Relaxed structures from a DFT study of the etch step *Ti + *OH + HF(g) + NH3(g) → *Ti-F + H2O(g) + NH3(g) (HF turning OH into H2O, with NH3 as the proton's relay) on hydroxylated anatase TiO2(001), with 4.7 terminal OH per nm²

They can include metastable forms and reference structures, such as a clean host or a free molecule. Learned potentials proposed many of the starting structures, and made any amorphous part.

A slab (FH16NO78Ti36), relaxed in r2SCAN+rVV10 with the first 63 atoms held:
132
Lattice="11.3252 0 0 0 11.3252 0 0 0 27.5" pbc="T T F"
H 8.209 0.358 6
H 1.219 0.565 6.51
H 5.074 3.08 6.616
O 7.602 0.597 6.709
H 11.316 2.146 6.725
O 0.296 0.587 6.818
O 3.492 0.589 6.821
H 3.692 1.567 6.768
H 7.426 2.144 6.76
O 11.254 3.138 6.788
O 4.137 3.077 6.883
O 7.269 3.125 6.881
O 0.017 5.879 7.621
O 3.733 5.895 7.627
O 7.56 5.909 7.598
O 11.28 9.149 7.622
O 3.805 9.166 7.598
O 7.571 9.197 7.658
Ti 11.31 4.165 8.206
Ti 3.755 10.856 8.22
Ti 7.536 10.867 8.233
Ti 3.772 4.221 8.28
Ti 7.527 4.213 8.252
Ti 11.322 10.812 8.269
Ti -0.001 7.499 8.414
Ti 3.772 7.538 8.405
Ti 7.549 7.511 8.417
O 5.666 11.151 8.643
O 1.909 3.917 8.657
O 9.411 4.004 8.693
O 9.453 11.131 8.65
O 5.644 4.198 8.778
O 5.663 7.532 8.775
O 9.434 7.519 8.785
O 1.884 7.566 8.78
O 1.871 10.9 8.752
O 3.765 3.738 10.233
O 7.541 3.722 10.218
O 11.323 3.737 10.187
O 7.551 11.246 10.197
O 11.315 11.25 10.237
O 3.781 11.277 10.204
O 3.774 7.502 10.328
O 7.546 7.479 10.333
O 11.324 7.494 10.337
Ti 1.874 3.714 10.639
Ti 9.431 3.734 10.633
Ti 5.655 11.305 10.639
Ti 9.438 11.298 10.65
Ti 5.659 3.75 10.664
Ti 1.887 7.501 10.727
Ti 5.658 7.518 10.728
Ti 9.437 7.509 10.728
Ti 1.89 11.271 10.658
O 1.876 1.839 11.058
O 5.665 1.846 11.059
O 9.434 1.844 11.06
O 1.883 5.615 11.093
O 5.657 5.631 11.125
O 9.435 5.617 11.103
O 1.894 9.389 11.119
O 5.66 9.404 11.093
O 9.427 9.398 11.096
O 1.902 11.282 12.633
O 5.649 11.293 12.629
O 9.424 11.298 12.637
O 1.86 3.71 12.675
O 5.688 3.722 12.694
O 9.428 3.722 12.675
O 1.9 7.503 12.688
O 5.647 7.524 12.679
O 9.429 7.514 12.683
Ti 1.896 9.4 13.04
Ti 5.647 9.417 13.032
Ti 9.423 9.416 13.025
Ti 1.895 1.837 13.085
Ti 5.658 1.855 13.097
Ti 9.427 1.871 13.085
Ti 1.897 5.589 13.119
Ti 5.657 5.615 13.126
Ti 9.43 5.604 13.114
O 7.537 9.389 13.427
O 11.321 9.402 13.418
O 3.775 1.841 13.523
O 7.56 1.793 13.536
O 11.303 1.801 13.525
O 3.776 5.544 13.547
O 11.318 5.601 13.54
O 3.771 9.389 13.452
O 7.552 5.594 13.563
O 1.876 1.524 15.004
O 9.449 5.947 15.047
O 1.875 5.954 15.037
O 5.664 6.035 15.037
O 5.653 9.413 14.995
O 1.878 9.494 14.991
O 9.433 9.46 14.971
O 5.665 1.621 15.05
O 9.434 1.786 15.125
Ti 7.54 9.418 15.346
Ti 11.316 9.468 15.325
Ti 3.77 9.422 15.387
Ti 3.766 1.411 15.505
Ti 7.55 1.437 15.508
Ti 11.315 1.46 15.481
Ti 3.786 6.099 15.533
Ti 7.55 6.118 15.528
Ti 11.312 6.146 15.484
O 0.031 7.838 16.139
O 7.554 11.096 16.111
O 11.28 11.117 16.126
O 3.666 7.821 16.249
O 7.584 7.828 16.171
O 3.788 11.055 16.182
O 3.658 2.511 16.884
O 0.332 2.63 16.879
H 3.72 3.527 16.888
O 3.783 5.029 16.876
O 7.556 5.062 16.919
O 7.38 2.502 17.013
H 7.551 4.069 17.011
O 0.057 5.21 17.023
H 0.074 4.214 17.051
H 1.261 2.588 17.158
H 6.573 2.38 17.529
H 2.3 7.404 17.628
H 1.154 6.22 17.977
H 3.937 5.241 18.246
N 1.82 6.908 18.393
H 2.555 6.398 18.935
H 1.31 7.57 18.967
F 3.867 5.465 19.231

A slab (FH16NO78Ti36), relaxed in r2SCAN+rVV10 with the first 63 atoms held:
132
Lattice="11.3252 0 0 0 11.3252 0 0 0 27.5" pbc="T T F"
H 8.209 0.358 6
H 1.219 0.565 6.51
H 5.074 3.08 6.616
O 7.602 0.597 6.709
H 11.316 2.146 6.725
O 0.296 0.587 6.818
O 3.492 0.589 6.821
H 3.692 1.567 6.768
H 7.426 2.144 6.76
O 11.254 3.138 6.788
O 4.137 3.077 6.883
O 7.269 3.125 6.881
O 0.017 5.879 7.621
O 3.733 5.895 7.627
O 7.56 5.909 7.598
O 11.28 9.149 7.622
O 3.805 9.166 7.598
O 7.571 9.197 7.658
Ti 11.31 4.165 8.206
Ti 3.755 10.856 8.22
Ti 7.536 10.867 8.233
Ti 3.772 4.221 8.28
Ti 7.527 4.213 8.252
Ti 11.322 10.812 8.269
Ti -0.001 7.499 8.414
Ti 3.772 7.538 8.405
Ti 7.549 7.511 8.417
O 5.666 11.151 8.643
O 1.909 3.917 8.657
O 9.411 4.004 8.693
O 9.453 11.131 8.65
O 5.644 4.198 8.778
O 5.663 7.532 8.775
O 9.434 7.519 8.785
O 1.884 7.566 8.78
O 1.871 10.9 8.752
O 3.765 3.738 10.233
O 7.541 3.722 10.218
O 11.323 3.737 10.187
O 7.551 11.246 10.197
O 11.315 11.25 10.237
O 3.781 11.277 10.204
O 3.774 7.502 10.328
O 7.546 7.479 10.333
O 11.324 7.494 10.337
Ti 1.874 3.714 10.639
Ti 9.431 3.734 10.633
Ti 5.655 11.305 10.639
Ti 9.438 11.298 10.65
Ti 5.659 3.75 10.664
Ti 1.887 7.501 10.727
Ti 5.658 7.518 10.728
Ti 9.437 7.509 10.728
Ti 1.89 11.271 10.658
O 1.876 1.839 11.058
O 5.665 1.846 11.059
O 9.434 1.844 11.06
O 1.883 5.615 11.093
O 5.657 5.631 11.125
O 9.435 5.617 11.103
O 1.894 9.389 11.119
O 5.66 9.404 11.093
O 9.427 9.398 11.096
O 5.633 11.288 12.62
O 9.426 11.292 12.631
O 1.856 3.715 12.67
O 5.676 3.72 12.695
O 9.442 3.719 12.679
O 1.904 7.507 12.683
O 5.65 7.522 12.68
O 9.428 7.511 12.685
O 1.899 11.292 12.651
Ti 1.897 9.41 13.04
Ti 5.644 9.413 13.032
Ti 9.421 9.411 13.025
Ti 5.643 1.847 13.087
Ti 1.885 1.858 13.096
Ti 9.418 1.859 13.086
Ti 1.909 5.602 13.117
Ti 5.661 5.608 13.127
Ti 9.439 5.596 13.117
O 7.535 9.397 13.427
O 11.32 9.396 13.415
O 3.756 1.838 13.541
O 7.545 1.795 13.501
O 11.308 1.788 13.533
O 3.783 5.544 13.546
O 0.003 5.604 13.541
O 3.77 9.388 13.453
O 7.56 5.587 13.566
O 5.667 1.541 15.013
O 1.888 5.992 15.023
O 5.672 6.03 15.038
O 5.651 9.424 14.997
O 1.874 9.486 14.99
O 9.433 9.457 14.97
O 1.861 1.717 15.089
O 9.406 1.705 15.081
O 9.462 5.927 15.056
Ti 7.538 9.409 15.349
Ti 11.314 9.463 15.321
Ti 3.769 9.438 15.388
Ti 3.774 1.443 15.531
Ti 7.54 1.395 15.472
Ti 0.003 1.468 15.488
Ti 0.004 6.147 15.483
Ti 3.794 6.116 15.536
Ti 7.56 6.108 15.529
O 0.025 7.838 16.142
O 7.558 11.068 16.132
O 11.29 11.123 16.111
O 7.589 7.814 16.17
O 3.75 11.075 16.177
O 3.678 7.84 16.255
O 3.928 2.525 16.907
O 11.204 2.624 16.939
H 3.853 3.536 16.92
O 3.778 5.057 16.881
O 7.568 5.052 16.925
O 7.349 2.491 16.957
H 7.539 4.058 16.981
H 0.16 4.204 17.041
O 0.153 5.201 17.011
H 6.475 2.426 17.372
H 10.372 2.566 17.426
H 2.341 7.429 17.635
H 1.224 6.212 17.965
H 3.976 5.279 18.255
N 1.863 6.92 18.394
H 2.603 6.43 18.943
H 1.326 7.566 18.961
F 3.94 5.518 19.234

A slab (FH16NO78Ti36), relaxed in r2SCAN+rVV10 with the first 63 atoms held:
132
Lattice="11.3252 0 0 0 11.3252 0 0 0 27.5" pbc="T T F"
H 8.209 0.358 6
H 1.219 0.565 6.51
H 5.074 3.08 6.616
O 7.602 0.597 6.709
H 11.316 2.146 6.725
O 0.296 0.587 6.818
O 3.492 0.589 6.821
H 3.692 1.567 6.768
H 7.426 2.144 6.76
O 11.254 3.138 6.788
O 4.137 3.077 6.883
O 7.269 3.125 6.881
O 0.017 5.879 7.621
O 3.733 5.895 7.627
O 7.56 5.909 7.598
O 11.28 9.149 7.622
O 3.805 9.166 7.598
O 7.571 9.197 7.658
Ti 11.31 4.165 8.206
Ti 3.755 10.856 8.22
Ti 7.536 10.867 8.233
Ti 3.772 4.221 8.28
Ti 7.527 4.213 8.252
Ti 11.322 10.812 8.269
Ti -0.001 7.499 8.414
Ti 3.772 7.538 8.405
Ti 7.549 7.511 8.417
O 5.666 11.151 8.643
O 1.909 3.917 8.657
O 9.411 4.004 8.693
O 9.453 11.131 8.65
O 5.644 4.198 8.778
O 5.663 7.532 8.775
O 9.434 7.519 8.785
O 1.884 7.566 8.78
O 1.871 10.9 8.752
O 3.765 3.738 10.233
O 7.541 3.722 10.218
O 11.323 3.737 10.187
O 7.551 11.246 10.197
O 11.315 11.25 10.237
O 3.781 11.277 10.204
O 3.774 7.502 10.328
O 7.546 7.479 10.333
O 11.324 7.494 10.337
Ti 1.874 3.714 10.639
Ti 9.431 3.734 10.633
Ti 5.655 11.305 10.639
Ti 9.438 11.298 10.65
Ti 5.659 3.75 10.664
Ti 1.887 7.501 10.727
Ti 5.658 7.518 10.728
Ti 9.437 7.509 10.728
Ti 1.89 11.271 10.658
O 1.876 1.839 11.058
O 5.665 1.846 11.059
O 9.434 1.844 11.06
O 1.883 5.615 11.093
O 5.657 5.631 11.125
O 9.435 5.617 11.103
O 1.894 9.389 11.119
O 5.66 9.404 11.093
O 9.427 9.398 11.096
O 1.896 11.284 12.65
O 5.643 11.292 12.612
O 9.44 11.298 12.637
O 1.85 3.713 12.673
O 5.681 3.719 12.696
O 9.436 3.722 12.675
O 1.897 7.502 12.679
O 5.644 7.524 12.688
O 9.437 7.514 12.682
Ti 1.897 9.403 13.042
Ti 5.648 9.415 13.03
Ti 9.443 9.416 13.025
Ti 5.648 1.841 13.085
Ti 1.884 1.85 13.096
Ti 9.44 1.871 13.086
Ti 1.885 5.601 13.119
Ti 5.644 5.601 13.127
Ti 9.437 5.604 13.114
O 0.005 9.381 13.429
O 7.546 9.412 13.416
O 3.766 1.841 13.522
O 7.564 1.803 13.526
O 11.307 1.791 13.535
O 3.765 5.543 13.549
O 7.547 5.608 13.543
O 3.773 9.39 13.452
O 11.314 5.587 13.56
O 5.665 1.511 15.001
O 1.877 6.022 15.03
O 5.666 5.975 15.043
O 9.419 5.95 15.046
O 1.89 9.403 15.005
O 5.666 9.507 14.982
O 9.434 9.462 14.971
O 1.876 1.627 15.052
O 9.433 1.786 15.124
Ti 0.001 9.414 15.347
Ti 7.55 9.475 15.325
Ti 3.775 9.425 15.387
Ti 3.776 1.412 15.504
Ti 11.317 1.436 15.508
Ti 7.551 1.462 15.481
Ti 3.754 6.103 15.534
Ti 11.316 6.113 15.526
Ti 7.555 6.155 15.486
O 7.512 7.846 16.141
O 7.59 11.12 16.13
O 11.316 11.095 16.109
O 11.283 7.822 16.17
O 3.75 11.057 16.184
O 3.877 7.825 16.252
O 3.898 2.515 16.879
O 7.199 2.638 16.87
H 3.829 3.531 16.884
O 3.761 5.034 16.876
O 11.309 5.056 16.915
O 0.151 2.497 17.018
H 11.315 4.062 17.011
H 7.463 4.22 17.048
O 7.483 5.216 17.023
H 6.267 2.597 17.144
H 0.947 2.365 17.549
H 5.234 7.406 17.629
H 6.382 6.223 17.976
H 3.605 5.239 18.249
N 5.716 6.91 18.394
H 4.983 6.4 18.936
H 6.226 7.573 18.967
F 3.673 5.459 19.234

A slab (FH11O77Ti36), relaxed in r2SCAN+rVV10 with the first 63 atoms held:
125
Lattice="11.3252 0 0 0 11.3252 0 0 0 27.5" pbc="T T F"
H 8.209 0.358 6
H 1.219 0.565 6.51
H 5.074 3.08 6.616
O 7.602 0.597 6.709
H 11.316 2.146 6.725
O 0.296 0.587 6.818
O 3.492 0.589 6.821
H 3.692 1.567 6.768
H 7.426 2.144 6.76
O 11.254 3.138 6.788
O 4.137 3.077 6.883
O 7.269 3.125 6.881
O 0.017 5.879 7.621
O 3.733 5.895 7.627
O 7.56 5.909 7.598
O 11.28 9.149 7.622
O 3.805 9.166 7.598
O 7.571 9.197 7.658
Ti 11.31 4.165 8.206
Ti 3.755 10.856 8.22
Ti 7.536 10.867 8.233
Ti 3.772 4.221 8.28
Ti 7.527 4.213 8.252
Ti 11.322 10.812 8.269
Ti -0.001 7.499 8.414
Ti 3.772 7.538 8.405
Ti 7.549 7.511 8.417
O 5.666 11.151 8.643
O 1.909 3.917 8.657
O 9.411 4.004 8.693
O 9.453 11.131 8.65
O 5.644 4.198 8.778
O 5.663 7.532 8.775
O 9.434 7.519 8.785
O 1.884 7.566 8.78
O 1.871 10.9 8.752
O 3.765 3.738 10.233
O 7.541 3.722 10.218
O 11.323 3.737 10.187
O 7.551 11.246 10.197
O 11.315 11.25 10.237
O 3.781 11.277 10.204
O 3.774 7.502 10.328
O 7.546 7.479 10.333
O 11.324 7.494 10.337
Ti 1.874 3.714 10.639
Ti 9.431 3.734 10.633
Ti 5.655 11.305 10.639
Ti 9.438 11.298 10.65
Ti 5.659 3.75 10.664
Ti 1.887 7.501 10.727
Ti 5.658 7.518 10.728
Ti 9.437 7.509 10.728
Ti 1.89 11.271 10.658
O 1.876 1.839 11.058
O 5.665 1.846 11.059
O 9.434 1.844 11.06
O 1.883 5.615 11.093
O 5.657 5.631 11.125
O 9.435 5.617 11.103
O 1.894 9.389 11.119
O 5.66 9.404 11.093
O 9.427 9.398 11.096
O 5.655 11.301 12.629
O 9.432 11.284 12.609
O 1.892 3.727 12.671
O 5.641 3.732 12.692
O 9.434 3.725 12.685
O 1.877 7.503 12.688
O 5.67 7.525 12.692
O 9.429 7.511 12.689
O 1.884 11.292 12.654
Ti 1.879 9.41 13.037
Ti 5.662 9.42 13.027
Ti 9.435 9.406 13.028
Ti 5.655 1.849 13.113
Ti 9.431 1.837 13.081
Ti 1.886 1.855 13.104
Ti 1.873 5.599 13.113
Ti 5.665 5.6 13.113
Ti 9.441 5.587 13.12
O 3.773 9.431 13.421
O 11.319 9.417 13.428
O 7.548 9.454 13.427
O 11.323 1.832 13.509
O 7.542 1.854 13.526
O 7.541 5.637 13.546
O 3.776 5.667 13.543
O 3.761 1.832 13.558
O 11.323 5.62 13.556
O 9.44 1.415 14.972
O 1.886 9.363 14.983
O 5.66 9.39 14.978
O 9.432 9.4 14.983
O 5.667 1.612 15.055
O 1.851 1.67 15.081
O 1.902 5.813 15.073
O 5.657 5.782 15.094
O 9.422 5.826 15.074
Ti 3.771 9.41 15.331
Ti 7.548 9.416 15.343
Ti 11.32 9.376 15.351
Ti 3.769 1.425 15.541
Ti 7.555 1.392 15.495
Ti 11.315 1.367 15.474
Ti 3.769 6.06 15.497
Ti 7.544 6.064 15.519
Ti 11.324 6.041 15.555
O 3.789 7.727 16.086
O 7.551 7.731 16.105
O 11.314 7.747 16.144
O 0.028 11.023 16.128
O 3.754 11.037 16.115
O 7.526 11.022 16.152
O 7.786 2.48 16.869
O 10.959 2.487 16.889
O 3.786 2.423 16.986
H 7.643 3.462 16.997
H 11.294 4.043 17.044
O 0.007 5.037 16.994
F 3.767 5.021 16.966
O 7.547 5.024 17.048
H 10.023 2.466 17.155
H 3.78 3.384 17.153
H 7.938 5.374 17.856

A slab (FH11O77Ti36), relaxed in r2SCAN+rVV10 with the first 63 atoms held:
125
Lattice="11.3252 0 0 0 11.3252 0 0 0 27.5" pbc="T T F"
H 8.209 0.358 6
H 1.219 0.565 6.51
H 5.074 3.08 6.616
O 7.602 0.597 6.709
H 11.316 2.146 6.725
O 0.296 0.587 6.818
O 3.492 0.589 6.821
H 3.692 1.567 6.768
H 7.426 2.144 6.76
O 11.254 3.138 6.788
O 4.137 3.077 6.883
O 7.269 3.125 6.881
O 0.017 5.879 7.621
O 3.733 5.895 7.627
O 7.56 5.909 7.598
O 11.28 9.149 7.622
O 3.805 9.166 7.598
O 7.571 9.197 7.658
Ti 11.31 4.165 8.206
Ti 3.755 10.856 8.22
Ti 7.536 10.867 8.233
Ti 3.772 4.221 8.28
Ti 7.527 4.213 8.252
Ti 11.322 10.812 8.269
Ti -0.001 7.499 8.414
Ti 3.772 7.538 8.405
Ti 7.549 7.511 8.417
O 5.666 11.151 8.643
O 1.909 3.917 8.657
O 9.411 4.004 8.693
O 9.453 11.131 8.65
O 5.644 4.198 8.778
O 5.663 7.532 8.775
O 9.434 7.519 8.785
O 1.884 7.566 8.78
O 1.871 10.9 8.752
O 3.765 3.738 10.233
O 7.541 3.722 10.218
O 11.323 3.737 10.187
O 7.551 11.246 10.197
O 11.315 11.25 10.237
O 3.781 11.277 10.204
O 3.774 7.502 10.328
O 7.546 7.479 10.333
O 11.324 7.494 10.337
Ti 1.874 3.714 10.639
Ti 9.431 3.734 10.633
Ti 5.655 11.305 10.639
Ti 9.438 11.298 10.65
Ti 5.659 3.75 10.664
Ti 1.887 7.501 10.727
Ti 5.658 7.518 10.728
Ti 9.437 7.509 10.728
Ti 1.89 11.271 10.658
O 1.876 1.839 11.058
O 5.665 1.846 11.059
O 9.434 1.844 11.06
O 1.883 5.615 11.093
O 5.657 5.631 11.125
O 9.435 5.617 11.103
O 1.894 9.389 11.119
O 5.66 9.404 11.093
O 9.427 9.398 11.096
O 1.885 11.29 12.647
O 5.656 11.287 12.607
O 9.434 11.299 12.639
O 1.882 3.722 12.671
O 5.647 3.731 12.694
O 9.439 3.732 12.683
O 1.88 7.499 12.696
O 5.663 7.517 12.697
O 9.428 7.519 12.67
Ti 1.878 9.404 13.039
Ti 5.663 9.412 13.029
Ti 9.432 9.422 13.029
Ti 1.881 1.838 13.112
Ti 5.653 1.831 13.084
Ti 9.44 1.869 13.106
Ti 1.871 5.581 13.106
Ti 5.669 5.592 13.125
Ti 9.43 5.614 13.102
O 3.772 9.435 13.424
O 7.546 9.424 13.428
O 11.319 9.427 13.426
O 3.773 1.848 13.525
O 7.55 1.833 13.511
O 0.003 5.631 13.527
O 11.318 1.834 13.556
O 7.538 5.616 13.555
O 3.764 5.664 13.563
O 5.667 1.423 14.977
O 9.446 5.999 15.004
O 1.884 9.394 14.983
O 5.657 9.405 14.98
O 9.433 9.36 14.979
O 1.905 1.591 15.051
O 9.407 1.677 15.084
O 1.867 5.724 15.114
O 5.653 5.751 15.119
Ti 3.771 9.398 15.334
Ti 11.317 9.408 15.348
Ti 7.547 9.383 15.351
Ti 0.005 1.421 15.545
Ti 3.784 1.375 15.5
Ti 7.546 1.375 15.471
Ti 3.772 6.028 15.505
Ti 7.563 6.056 15.537
Ti 11.32 6.075 15.502
O 0.039 7.748 16.12
O 3.763 7.701 16.065
O 7.51 7.751 16.147
O 3.756 11.011 16.144
O 7.581 11.031 16.125
O 11.302 11.034 16.134
O 4.011 2.432 16.91
O 7.2 2.518 16.874
O 7.83 5.009 16.945
O 10.977 4.99 16.945
O 0.06 2.448 16.958
H 11.316 3.438 17.046
H 7.635 4.03 16.996
F 3.734 5 16.989
H 3.816 3.375 17.08
H 6.275 2.502 17.176
H 10.05 5.012 17.244

A slab (FH11O77Ti36), relaxed in r2SCAN+rVV10 with the first 63 atoms held:
125
Lattice="11.3252 0 0 0 11.3252 0 0 0 27.5" pbc="T T F"
H 8.209 0.358 6
H 1.219 0.565 6.51
H 5.074 3.08 6.616
O 7.602 0.597 6.709
H 11.316 2.146 6.725
O 0.296 0.587 6.818
O 3.492 0.589 6.821
H 3.692 1.567 6.768
H 7.426 2.144 6.76
O 11.254 3.138 6.788
O 4.137 3.077 6.883
O 7.269 3.125 6.881
O 0.017 5.879 7.621
O 3.733 5.895 7.627
O 7.56 5.909 7.598
O 11.28 9.149 7.622
O 3.805 9.166 7.598
O 7.571 9.197 7.658
Ti 11.31 4.165 8.206
Ti 3.755 10.856 8.22
Ti 7.536 10.867 8.233
Ti 3.772 4.221 8.28
Ti 7.527 4.213 8.252
Ti 11.322 10.812 8.269
Ti -0.001 7.499 8.414
Ti 3.772 7.538 8.405
Ti 7.549 7.511 8.417
O 5.666 11.151 8.643
O 1.909 3.917 8.657
O 9.411 4.004 8.693
O 9.453 11.131 8.65
O 5.644 4.198 8.778
O 5.663 7.532 8.775
O 9.434 7.519 8.785
O 1.884 7.566 8.78
O 1.871 10.9 8.752
O 3.765 3.738 10.233
O 7.541 3.722 10.218
O 11.323 3.737 10.187
O 7.551 11.246 10.197
O 11.315 11.25 10.237
O 3.781 11.277 10.204
O 3.774 7.502 10.328
O 7.546 7.479 10.333
O 11.324 7.494 10.337
Ti 1.874 3.714 10.639
Ti 9.431 3.734 10.633
Ti 5.655 11.305 10.639
Ti 9.438 11.298 10.65
Ti 5.659 3.75 10.664
Ti 1.887 7.501 10.727
Ti 5.658 7.518 10.728
Ti 9.437 7.509 10.728
Ti 1.89 11.271 10.658
O 1.876 1.839 11.058
O 5.665 1.846 11.059
O 9.434 1.844 11.06
O 1.883 5.615 11.093
O 5.657 5.631 11.125
O 9.435 5.617 11.103
O 1.894 9.389 11.119
O 5.66 9.404 11.093
O 9.427 9.398 11.096
O 5.653 11.292 12.616
O 9.44 11.295 12.637
O 1.88 3.718 12.672
O 5.654 3.724 12.695
O 9.437 3.724 12.681
O 1.883 7.504 12.689
O 5.664 7.522 12.692
O 9.429 7.512 12.68
O 1.876 11.29 12.651
Ti 1.879 9.406 13.037
Ti 5.662 9.413 13.027
Ti 9.43 9.415 13.027
Ti 1.88 1.849 13.107
Ti 5.653 1.839 13.093
Ti 9.432 1.866 13.096
Ti 1.874 5.594 13.108
Ti 5.674 5.598 13.12
Ti 9.434 5.606 13.121
O 3.769 9.417 13.424
O 7.546 9.405 13.423
O 11.319 9.378 13.426
O 3.763 1.826 13.539
O 7.552 1.81 13.515
O 0.002 5.604 13.545
O 3.775 5.644 13.534
O 11.314 1.811 13.551
O 7.543 5.608 13.554
O 5.668 1.534 15.015
O 9.439 5.926 15.036
O 1.88 9.444 14.988
O 9.434 9.423 14.978
O 5.656 9.452 14.977
O 1.877 1.671 15.077
O 9.418 1.702 15.092
O 1.902 5.85 15.056
O 5.644 5.837 15.08
Ti 3.771 9.43 15.334
Ti 7.545 9.4 15.345
Ti 11.317 9.392 15.341
Ti -0.001 1.421 15.527
Ti 3.777 1.42 15.524
Ti 7.55 1.396 15.488
Ti 3.773 6.083 15.477
Ti 7.556 6.07 15.542
Ti 11.322 6.064 15.529
O 0.016 7.785 16.134
O 3.773 7.757 16.078
O 7.525 7.785 16.14
O 3.754 11.056 16.142
O 7.567 11.058 16.127
O 11.297 11.085 16.11
F 3.744 5.024 16.935
O 11.314 5.017 16.923
O 3.932 2.442 16.968
O 7.31 2.483 16.961
H 7.589 4.05 17.031
O 7.613 5.042 16.954
O 0 2.45 17.059
H 3.817 3.405 17.088
H 11.318 4.032 17.067
H 6.422 2.429 17.348
H 11.115 2.057 17.912

A slab (FH11O77Ti36), relaxed in r2SCAN+rVV10 with the first 63 atoms held:
125
Lattice="11.3252 0 0 0 11.3252 0 0 0 27.5" pbc="T T F"
H 8.209 0.358 6
H 1.219 0.565 6.51
H 5.074 3.08 6.616
O 7.602 0.597 6.709
H 11.316 2.146 6.725
O 0.296 0.587 6.818
O 3.492 0.589 6.821
H 3.692 1.567 6.768
H 7.426 2.144 6.76
O 11.254 3.138 6.788
O 4.137 3.077 6.883
O 7.269 3.125 6.881
O 0.017 5.879 7.621
O 3.733 5.895 7.627
O 7.56 5.909 7.598
O 11.28 9.149 7.622
O 3.805 9.166 7.598
O 7.571 9.197 7.658
Ti 11.31 4.165 8.206
Ti 3.755 10.856 8.22
Ti 7.536 10.867 8.233
Ti 3.772 4.221 8.28
Ti 7.527 4.213 8.252
Ti 11.322 10.812 8.269
Ti -0.001 7.499 8.414
Ti 3.772 7.538 8.405
Ti 7.549 7.511 8.417
O 5.666 11.151 8.643
O 1.909 3.917 8.657
O 9.411 4.004 8.693
O 9.453 11.131 8.65
O 5.644 4.198 8.778
O 5.663 7.532 8.775
O 9.434 7.519 8.785
O 1.884 7.566 8.78
O 1.871 10.9 8.752
O 3.765 3.738 10.233
O 7.541 3.722 10.218
O 11.323 3.737 10.187
O 7.551 11.246 10.197
O 11.315 11.25 10.237
O 3.781 11.277 10.204
O 3.774 7.502 10.328
O 7.546 7.479 10.333
O 11.324 7.494 10.337
Ti 1.874 3.714 10.639
Ti 9.431 3.734 10.633
Ti 5.655 11.305 10.639
Ti 9.438 11.298 10.65
Ti 5.659 3.75 10.664
Ti 1.887 7.501 10.727
Ti 5.658 7.518 10.728
Ti 9.437 7.509 10.728
Ti 1.89 11.271 10.658
O 1.876 1.839 11.058
O 5.665 1.846 11.059
O 9.434 1.844 11.06
O 1.883 5.615 11.093
O 5.657 5.631 11.125
O 9.435 5.617 11.103
O 1.894 9.389 11.119
O 5.66 9.404 11.093
O 9.427 9.398 11.096
O 5.652 11.293 12.618
O 9.437 11.294 12.636
O 1.879 3.717 12.671
O 5.653 3.723 12.695
O 9.438 3.723 12.681
O 1.882 7.504 12.688
O 5.663 7.522 12.69
O 9.429 7.512 12.68
O 1.878 11.291 12.651
Ti 1.878 9.408 13.036
Ti 5.66 9.414 13.026
Ti 9.43 9.415 13.026
Ti 1.878 1.85 13.104
Ti 5.649 1.839 13.094
Ti 9.43 1.865 13.096
Ti 1.875 5.596 13.108
Ti 5.674 5.598 13.12
Ti 9.436 5.606 13.121
O 3.768 9.417 13.423
O 7.545 9.402 13.421
O 11.318 9.379 13.425
O 3.762 1.824 13.542
O 7.552 1.808 13.512
O 11.315 1.806 13.545
O 0.002 5.603 13.546
O 3.774 5.642 13.535
O 7.543 5.608 13.554
O 5.669 1.552 15.022
O 9.439 5.924 15.038
O 1.879 9.446 14.987
O 9.432 9.422 14.977
O 5.655 9.455 14.976
O 1.873 1.69 15.083
O 9.418 1.699 15.089
O 5.644 5.843 15.078
O 1.903 5.86 15.054
Ti 3.77 9.435 15.333
Ti 7.543 9.398 15.343
Ti 11.315 9.395 15.342
Ti 0.005 1.423 15.522
Ti 3.777 1.428 15.528
Ti 7.552 1.395 15.485
Ti 3.772 6.089 15.477
Ti 7.556 6.07 15.54
Ti 11.323 6.069 15.53
O 0.013 7.788 16.137
O 3.774 7.762 16.078
O 7.524 7.785 16.138
O 3.753 11.063 16.138
O 7.566 11.059 16.123
O 11.291 11.085 16.106
O 0.002 5.025 16.926
F 3.743 5.029 16.933
O 3.922 2.445 16.975
O 7.35 2.475 16.972
H 0.014 4.036 17.049
H 7.591 4.046 17.025
O 7.607 5.039 16.951
O 11.302 2.46 17.051
H 3.811 3.407 17.099
H 6.482 2.401 17.397
H 10.812 2.155 17.823
